Relaxed structures: Fe(110) on Mg2SiO4(100) (olivine structure)

The metal film is strained to fit the substrate, and the learned potential PET-MAD placed it. DFT then relaxed the substrate's upper half and the film's two nearest planes, with the rest of the film rigid.

The interface (40 Fe, 16 Mg, 32 O and 8 Si atoms), relaxed in r2SCAN+rVV10:
96
Lattice="0 4.7432 0 -11.9114 0 0 0 0 27.6814" pbc="T T F"
Mg -7.447 2.573 5.5
Mg -1.492 2.573 5.5
O -11.757 3.409 5.678
O -9.093 3.409 5.678
O -5.801 3.409 5.678
O -3.137 3.409 5.678
Si -10.425 2.757 6.356
Si -4.469 2.757 6.356
O -10.424 1.165 6.511
O -4.469 1.165 6.511
O -7.447 1.255 6.859
O -1.491 1.255 6.859
Mg -11.864 0.024 7.341
Mg -8.986 0.024 7.342
Mg -5.908 0.024 7.341
Mg -3.03 0.024 7.342
O -10.424 3.463 7.875
O -4.469 3.463 7.875
O -7.446 3.612 8.245
O -1.491 3.612 8.245
Si -7.446 2.004 8.363
Si -1.491 2.004 8.363
O -6.149 1.299 9.05
O -0.193 1.299 9.05
O -8.743 1.299 9.05
O -2.788 1.299 9.05
Mg -10.423 2.33 9.618
Mg -4.467 2.33 9.618
Mg -7.435 4.684 10.168
Mg -1.487 4.695 10.19
O -11.739 3.654 10.731
O -9.131 3.663 10.72
O -5.739 3.662 10.752
O -3.144 3.656 10.784
Si -10.433 4.36 11.412
O -10.443 1.225 11.501
Si -4.45 4.36 11.466
O -4.445 1.227 11.598
O -7.402 1.056 11.903
O -1.483 1.025 12.025
Mg -8.912 2.346 12.409
Mg -0.02 2.346 12.444
Mg -5.994 2.375 12.448
Mg -2.929 2.363 12.493
O -10.436 3.594 12.888
O -4.465 3.615 12.96
O -7.462 3.479 13.239
O -1.452 3.448 13.338
Si -7.503 0.324 13.39
Si -1.447 0.292 13.516
O -8.852 0.992 14.004
O -6.23 0.964 14.225
O -0.118 0.962 14.235
O -2.764 0.893 14.29
Mg -10.377 4.661 14.455
Mg -4.53 4.736 14.519
Fe -6.914 1.076 16.3
Fe -2.45 0.712 16.41
Fe -11.861 1.409 16.366
Fe -9.444 2.488 16.634
Fe -2.325 3.06 16.712
Fe -7.018 3.455 16.733
Fe -9.344 0.099 16.831
Fe -4.676 2.048 16.769
Fe -11.759 3.782 16.785
Fe -4.681 4.392 16.994
Fe -8.227 1.734 18.645
Fe -10.661 0.816 18.694
Fe -3.46 1.276 18.728
Fe -1.086 2.227 18.655
Fe -10.618 3.179 18.742
Fe -1.115 4.613 18.668
Fe -5.927 0.376 18.768
Fe -5.861 2.727 18.751
Fe -3.456 3.643 18.797
Fe -8.255 4.1 18.762
Fe -9.443 0.089 20.767
Fe -2.296 0.563 20.767
Fe -7.061 1.038 20.767
Fe -11.825 1.512 20.767
Fe -4.678 1.986 20.767
Fe -9.443 2.461 20.767
Fe -2.296 2.935 20.767
Fe -7.061 3.409 20.767
Fe -11.825 3.884 20.767
Fe -4.678 4.358 20.767
Fe -5.87 0.326 22.785
Fe -10.634 0.801 22.785
Fe -3.487 1.275 22.785
Fe -8.252 1.749 22.785
Fe -1.105 2.223 22.785
Fe -5.87 2.698 22.785
Fe -10.634 3.172 22.785
Fe -3.487 3.646 22.785
Fe -8.252 4.121 22.785
Fe -1.105 4.595 22.785

The substrate's slab alone (16 Mg, 32 O and 8 Si atoms), relaxed in r2SCAN+rVV10:
56
Lattice="0 4.7432 0 -11.9114 0 0 0 0 27.6814" pbc="T T F"
Mg -7.447 2.573 5.5
Mg -1.492 2.573 5.5
O -11.757 3.409 5.678
O -9.093 3.409 5.678
O -5.801 3.409 5.678
O -3.137 3.409 5.678
Si -10.425 2.757 6.357
Si -4.469 2.757 6.357
O -10.424 1.165 6.511
O -4.469 1.165 6.511
O -7.447 1.255 6.859
O -1.491 1.255 6.859
Mg -11.864 0.024 7.341
Mg -8.986 0.024 7.342
Mg -5.908 0.024 7.341
Mg -3.03 0.024 7.342
O -10.424 3.463 7.875
O -4.469 3.463 7.875
O -7.446 3.612 8.245
O -1.491 3.612 8.245
Si -7.446 2.004 8.363
Si -1.491 2.004 8.363
O -6.149 1.299 9.05
O -0.193 1.299 9.05
O -8.743 1.299 9.05
O -2.788 1.299 9.05
Mg -10.423 2.33 9.618
Mg -4.467 2.33 9.618
Mg -7.446 4.713 10.202
Mg -1.491 4.713 10.202
O -11.723 3.672 10.746
O -9.126 3.673 10.746
O -5.767 3.672 10.746
O -3.171 3.673 10.746
Si -10.425 4.378 11.431
Si -4.469 4.378 11.431
O -10.424 1.243 11.55
O -4.469 1.243 11.55
O -7.447 1.098 11.928
O -1.491 1.098 11.928
Mg -8.887 2.4 12.456
Mg -6.007 2.4 12.455
Mg -2.931 2.4 12.456
Mg -0.051 2.4 12.455
O -10.425 3.631 12.938
O -4.469 3.631 12.938
O -7.447 3.543 13.286
O -1.491 3.543 13.286
Si -7.447 0.391 13.447
Si -1.491 0.391 13.447
O -8.779 1.043 14.124
O -6.115 1.043 14.124
O -2.823 1.043 14.124
O -0.159 1.043 14.124
Mg -10.425 0.206 14.296
Mg -4.469 0.206 14.296

The strained film alone (40 Fe atoms), relaxed in r2SCAN+rVV10:
40
Lattice="0 4.7432 0 -11.9114 0 0 0 0 27.6814" pbc="T T F"
Fe -1.583 0.04 16.281
Fe -6.348 0.515 16.281
Fe -11.112 0.989 16.281
Fe -3.965 1.463 16.281
Fe -8.73 1.938 16.281
Fe -1.583 2.412 16.281
Fe -6.348 2.886 16.281
Fe -11.112 3.361 16.281
Fe -3.965 3.835 16.281
Fe -8.73 4.309 16.281
Fe -9.916 0.282 18.315
Fe -2.769 0.756 18.315
Fe -7.533 1.231 18.315
Fe -0.386 1.705 18.315
Fe -5.151 2.179 18.315
Fe -9.916 2.654 18.315
Fe -2.769 3.128 18.315
Fe -7.533 3.602 18.315
Fe -0.386 4.077 18.315
Fe -5.151 4.551 18.315
Fe -1.591 0.035 20.367
Fe -6.356 0.509 20.367
Fe -11.12 0.984 20.367
Fe -3.974 1.458 20.367
Fe -8.738 1.932 20.367
Fe -1.591 2.407 20.367
Fe -6.356 2.881 20.367
Fe -11.12 3.355 20.367
Fe -3.974 3.83 20.367
Fe -8.738 4.304 20.367
Fe -9.929 0.272 22.386
Fe -2.782 0.747 22.386
Fe -7.547 1.221 22.386
Fe -0.4 1.695 22.386
Fe -5.165 2.17 22.386
Fe -9.929 2.644 22.386
Fe -2.782 3.118 22.386
Fe -7.547 3.593 22.386
Fe -0.4 4.067 22.386
Fe -5.165 4.541 22.386
